Relaxed structures: I4/mmm In(101) on Fd-3m MgCu2(111)

9 cells of In(101) on 4 of MgCu2(111), with [1-1-1] along [10-1]; the film is strained by −1.1% and −1.7% in the plane and +2.4% along its normal. The learned potential PET-MAD placed the film on the substrate, for up to three pairs of terminations. DFT then relaxed up to 6 Å on each side of the interface, with the rest of the substrate held and the rest of the film rigid, and the same atoms of each slab alone.

The interface (Cu48In45Mg24), relaxed in r2SCAN+rVV10:
117
Lattice="9.8142 0 0 -4.9071 8.4994 0 0 0 38.4" pbc="T T F"
Mg 4.904 0 7.479
Mg 9.811 0 7.479
Mg 2.45 4.249 7.479
Mg 7.358 4.249 7.479
Cu -0.001 2.834 7.895
Cu 4.906 2.834 7.895
Cu -2.455 7.084 7.895
Cu 2.452 7.084 7.895
Mg 2.452 1.415 8.409
Mg 7.359 1.415 8.409
Mg -0.002 5.665 8.409
Mg 4.905 5.665 8.409
Cu -0.002 1.418 9.888
Cu 4.905 1.418 9.888
Cu -1.229 3.538 9.886
Cu 1.224 3.542 9.888
Cu 3.679 3.538 9.886
Cu 6.131 3.542 9.888
Cu -2.455 5.667 9.888
Cu 2.452 5.667 9.888
Cu -3.682 7.788 9.886
Cu -1.229 7.792 9.888
Cu 1.225 7.788 9.886
Cu 3.678 7.792 9.888
Mg 2.453 1.416 11.405
Mg 7.36 1.416 11.405
Mg -0.001 5.665 11.405
Mg 4.907 5.665 11.405
Cu 4.906 -0.001 11.877
Cu 9.813 -0.001 11.877
Cu 2.453 4.249 11.877
Cu 7.36 4.249 11.877
Mg 0 2.833 12.36
Mg 4.907 2.833 12.36
Mg -2.454 7.083 12.36
Mg 2.454 7.083 12.36
Cu 1.218 0.703 13.873
Cu 3.673 0.699 13.875
Cu 6.127 0.705 13.886
Cu 8.579 0.71 13.887
Cu 2.45 2.824 13.874
Cu 7.355 2.834 13.884
Cu -1.235 4.952 13.878
Cu 1.219 4.96 13.867
Cu 3.678 4.956 13.866
Cu 6.13 4.954 13.874
Cu -0.012 7.09 13.864
Cu 4.904 7.09 13.859
Mg -0.037 2.819 15.365
Mg 4.908 2.804 15.359
Mg -2.464 7.045 15.403
Mg 2.432 7.098 15.384
Cu 4.9 5.708 15.844
Cu 2.43 1.368 15.875
Cu 7.338 1.431 15.908
Cu -0.017 5.709 15.852
Mg 2.427 4.23 16.289
Mg -0.023 8.487 16.4
Mg 4.889 8.489 16.371
Mg 7.337 4.229 16.52
Cu 0.066 4.204 17.706
Cu 4.774 4.195 17.675
Cu 3.642 6.383 17.834
Cu 7.336 0.013 17.914
Cu 1.187 2.064 17.853
Cu 3.657 2.067 17.886
Cu 6.08 2.145 17.911
Cu -1.231 2.167 17.924
Cu -1.236 6.312 17.898
Cu 6.097 6.274 17.931
Cu 1.204 6.377 17.893
Cu -2.487 8.402 17.893
In 2.449 4.209 19.262
In 4.866 8.446 19.348
In 4.875 0.042 19.411
In 5.631 4.275 20.069
In -0.663 4.239 20.16
In 2.353 1.481 20.338
In 7.381 1.734 20.346
In -2.454 6.763 20.317
In 2.418 6.971 20.311
In 3.697 3.775 22.477
In 5.403 0.902 22.645
In 0.523 3.793 22.947
In -0.88 6.618 22.916
In 5.587 6.67 22.915
In 8.799 0.947 23.013
In 6.957 3.761 22.993
In 2.228 1.007 23.208
In 2.41 6.532 23.17
In -0.566 2.65 25.771
In 2.706 2.65 25.771
In 5.977 2.65 25.771
In -2.201 5.483 25.771
In 1.07 5.483 25.771
In 4.341 5.483 25.771
In -3.837 8.316 25.771
In -0.566 8.316 25.771
In 2.706 8.316 25.771
In 1.093 1.711 28.48
In 4.364 1.711 28.48
In 7.636 1.711 28.48
In -0.543 4.545 28.48
In 2.729 4.545 28.48
In 6 4.545 28.48
In -2.179 7.378 28.48
In 1.093 7.378 28.48
In 4.364 7.378 28.48
In 2.749 0.782 31.227
In 6.021 0.782 31.227
In 9.292 0.782 31.227
In 1.114 3.616 31.227
In 4.385 3.616 31.227
In 7.657 3.616 31.227
In -0.522 6.449 31.227
In 2.749 6.449 31.227
In 6.021 6.449 31.227

The strained slab of I4/mmm In(101) alone (In45), relaxed in r2SCAN+rVV10:
45
Lattice="9.8142 0 0 -4.9071 8.4994 0 0 0 24" pbc="T T F"
In 0.43 2.017 6.516
In 3.701 2.017 6.516
In 6.973 2.017 6.516
In -1.206 4.85 6.516
In 2.066 4.85 6.516
In 5.337 4.85 6.516
In -2.841 7.683 6.516
In 0.43 7.683 6.516
In 3.701 7.683 6.516
In 2.361 0.912 9.267
In 5.632 0.912 9.267
In 8.904 0.912 9.267
In 0.725 3.745 9.267
In 3.996 3.745 9.267
In 7.268 3.745 9.267
In -0.911 6.578 9.267
In 2.361 6.578 9.267
In 5.632 6.578 9.267
In 0.658 0.021 11.98
In 3.93 0.021 11.98
In 7.201 0.021 11.98
In -0.978 2.854 11.98
In 2.294 2.854 11.98
In 5.565 2.854 11.98
In -2.613 5.688 11.98
In 0.658 5.688 11.98
In 3.93 5.688 11.98
In 0.681 1.917 14.689
In 3.952 1.917 14.689
In 7.224 1.917 14.689
In -0.955 4.75 14.689
In 2.317 4.75 14.689
In 5.588 4.75 14.689
In -2.59 7.583 14.689
In 0.681 7.583 14.689
In 3.952 7.583 14.689
In 2.337 0.988 17.436
In 5.609 0.988 17.436
In 8.88 0.988 17.436
In 0.702 3.821 17.436
In 3.973 3.821 17.436
In 7.245 3.821 17.436
In -0.934 6.654 17.436
In 2.337 6.654 17.436
In 5.609 6.654 17.436

The interface (Cu48In45Mg24), relaxed in r2SCAN+rVV10:
117
Lattice="9.8142 0 0 -4.9071 8.4994 0 0 0 38.4" pbc="T T F"
Cu 2.451 0.022 7.543
Cu 7.358 0.022 7.543
Cu 1.243 2.114 7.544
Cu 3.661 2.115 7.544
Cu 6.15 2.114 7.544
Cu 8.568 2.115 7.544
Cu -0.002 4.271 7.543
Cu 4.905 4.271 7.543
Cu -1.211 6.364 7.544
Cu 1.207 6.364 7.544
Cu 3.696 6.364 7.544
Cu 6.114 6.364 7.544
Mg 2.452 4.248 8.834
Mg 7.36 4.248 8.834
Mg -0.001 8.498 8.834
Mg 4.906 8.498 8.834
Cu -0.001 2.834 9.457
Cu 4.906 2.834 9.457
Cu -2.454 7.084 9.457
Cu 2.453 7.084 9.457
Mg 2.454 1.415 9.959
Mg 7.361 1.415 9.959
Mg 0 5.664 9.959
Mg 4.907 5.664 9.959
Cu 0.001 1.415 11.426
Cu 4.908 1.415 11.426
Cu -1.228 3.543 11.427
Cu 1.23 3.544 11.425
Cu 3.679 3.543 11.427
Cu 6.138 3.544 11.425
Cu -2.453 5.664 11.426
Cu 2.454 5.664 11.426
Cu -3.682 7.793 11.427
Cu -1.223 7.794 11.425
Cu 1.225 7.793 11.427
Cu 3.684 7.794 11.425
Mg 2.477 1.403 12.931
Mg 7.358 1.402 12.932
Mg 0.012 5.676 12.932
Mg 4.92 5.658 12.917
Cu -2.429 4.236 13.415
Cu 2.462 4.237 13.416
Cu -4.892 8.498 13.415
Cu 0.013 8.491 13.452
Mg 0.016 2.824 13.832
Mg 4.924 2.818 13.909
Mg -2.432 7.075 13.909
Mg 2.463 7.076 13.909
Cu 1.267 0.699 15.416
Cu 8.592 0.694 15.42
Cu 2.48 2.8 15.418
Cu 7.381 2.799 15.415
Cu 3.703 4.945 15.387
Cu 6.156 4.943 15.383
Cu -1.19 4.954 15.417
Cu 1.24 4.958 15.422
Cu 4.929 7.066 15.386
Cu 3.703 0.692 15.488
Cu 6.156 0.691 15.489
Cu 0.023 7.069 15.492
Mg 0.022 2.818 16.682
Mg 4.933 2.802 16.866
Mg -2.416 7.07 16.867
Mg 2.468 7.07 16.868
Cu 4.944 5.645 17.372
Cu 2.452 1.415 17.564
Cu 7.425 1.413 17.563
Cu 0.03 5.603 17.567
Mg -2.411 4.218 17.683
Mg 2.482 4.217 17.69
Mg -4.869 8.488 17.685
Mg 0.04 8.472 17.924
In 0.099 2.765 19.58
In 3.487 2.572 19.883
In 6.465 2.596 19.907
In 4.96 5.595 19.916
In -1.493 5.826 19.914
In 1.559 5.873 19.881
In -2.946 8.416 19.872
In 3.035 8.423 19.863
In 0.003 8.477 20.915
In -0.07 0.913 22.209
In 1.605 3.817 22.24
In -1.679 3.775 22.316
In 4.806 3.794 22.692
In 3.181 6.638 22.689
In -3.371 6.652 22.681
In 2.934 1.108 22.908
In 6.7 1.111 22.96
In -0.1 6.356 22.961
In 1.522 1.912 25.542
In 4.793 1.912 25.542
In 8.064 1.912 25.542
In -0.114 4.745 25.542
In 3.157 4.745 25.542
In 6.429 4.745 25.542
In -1.75 7.578 25.542
In 1.522 7.578 25.542
In 4.793 7.578 25.542
In 1.527 0.046 28.251
In 4.799 0.046 28.251
In 8.07 0.046 28.251
In -0.108 2.879 28.251
In 3.163 2.879 28.251
In 6.434 2.879 28.251
In -1.744 5.712 28.251
In 1.527 5.712 28.251
In 4.799 5.712 28.251
In -0.111 1.016 30.998
In 3.16 1.016 30.998
In 6.432 1.016 30.998
In -1.747 3.849 30.998
In 1.525 3.849 30.998
In 4.796 3.849 30.998
In -3.383 6.683 30.998
In -0.111 6.683 30.998
In 3.16 6.683 30.998

The interface (Cu48In45Mg24), relaxed in r2SCAN+rVV10:
117
Lattice="9.8142 0 0 -4.9071 8.4994 0 0 0 38.4" pbc="T T F"
Cu 0 2.834 7.098
Cu 4.907 2.834 7.098
Cu -2.454 7.084 7.098
Cu 2.453 7.084 7.098
Mg 2.453 1.415 7.576
Mg 7.36 1.415 7.576
Mg -0.001 5.664 7.576
Mg 4.906 5.664 7.576
Cu -0.006 1.416 9.02
Cu 4.901 1.416 9.02
Cu -1.229 3.545 9.019
Cu 1.226 3.541 9.023
Cu 3.678 3.545 9.019
Cu 6.134 3.541 9.023
Cu -2.459 5.666 9.02
Cu 2.448 5.666 9.02
Cu -3.683 7.794 9.019
Cu -1.227 7.791 9.023
Cu 1.225 7.794 9.019
Cu 3.68 7.791 9.023
Mg 2.453 1.413 10.54
Mg 7.36 1.413 10.54
Mg 0 5.663 10.54
Mg 4.907 5.663 10.54
Cu 0 0.001 10.998
Cu 4.907 0.001 10.998
Cu -2.454 4.25 10.998
Cu 2.453 4.25 10.998
Mg 0.001 2.83 11.513
Mg 4.908 2.83 11.513
Mg -2.453 7.079 11.513
Mg 2.454 7.079 11.513
Cu 1.251 0.693 13.011
Cu 3.7 0.699 12.999
Cu 6.154 0.698 12.994
Cu 8.615 0.694 12.993
Cu 2.475 2.821 13.009
Cu 7.381 2.823 12.993
Cu -1.205 4.95 12.998
Cu 1.252 4.944 12.996
Cu 3.702 4.946 13.009
Cu 6.153 4.947 12.998
Cu 0.019 7.07 12.998
Cu 4.933 7.072 13.009
Mg 0.048 2.812 14.491
Mg 4.932 2.822 14.495
Mg -2.422 7.07 14.513
Mg 2.498 7.057 14.491
Cu 2.505 1.39 15.026
Cu 7.409 1.392 14.979
Cu 0.042 5.646 14.996
Cu 4.957 5.641 15.022
Mg -2.42 4.234 15.444
Mg 0.035 8.484 15.447
Mg 2.507 4.223 15.508
Mg -4.851 8.471 15.479
Cu -1.159 2.095 16.944
Cu 6.198 2.094 16.938
Cu 2.519 8.466 16.944
Cu 1.285 2.103 17.015
Cu 3.748 2.096 17.029
Cu 0.062 4.214 16.965
Cu 4.973 4.214 17.026
Cu -3.604 6.344 17.031
Cu -1.161 6.345 16.984
Cu 3.735 6.345 17.016
Cu 1.296 6.351 16.966
Cu -2.382 8.463 17.044
Mg -2.353 4.224 18.324
Mg 0.078 8.442 18.325
Mg -4.831 8.468 18.352
Mg 2.497 4.234 18.452
In 5.11 2.725 19.362
In -0.003 2.821 19.367
In 2.478 7.117 19.37
In -2.249 6.982 19.502
In 2.534 1.366 19.645
In 5.021 5.644 19.605
In 0.175 5.599 20.566
In 8.888 0.557 21.178
In 5.877 0.473 21.276
In 7.475 3.219 21.278
In 4.055 4.996 22.339
In 2.475 2.118 22.567
In -1.142 7.872 23.059
In 0.093 3.79 23.175
In -2.829 5.404 23.207
In 1.822 6.666 23.227
In -4.437 8.137 23.439
In 5.383 2.506 23.487
In 0.329 1.691 25.886
In 3.6 1.691 25.886
In 6.872 1.691 25.886
In -1.307 4.524 25.886
In 1.964 4.524 25.886
In 5.236 4.524 25.886
In -2.943 7.357 25.886
In 0.329 7.357 25.886
In 3.6 7.357 25.886
In 1.987 0.753 28.595
In 5.259 0.753 28.595
In 8.53 0.753 28.595
In 0.351 3.586 28.595
In 3.623 3.586 28.595
In 6.894 3.586 28.595
In -1.284 6.419 28.595
In 1.987 6.419 28.595
In 5.259 6.419 28.595
In -1.263 2.657 31.342
In 2.008 2.657 31.342
In 5.279 2.657 31.342
In -2.899 5.49 31.342
In 0.372 5.49 31.342
In 3.644 5.49 31.342
In -4.535 8.323 31.342
In -1.263 8.323 31.342
In 2.008 8.323 31.342
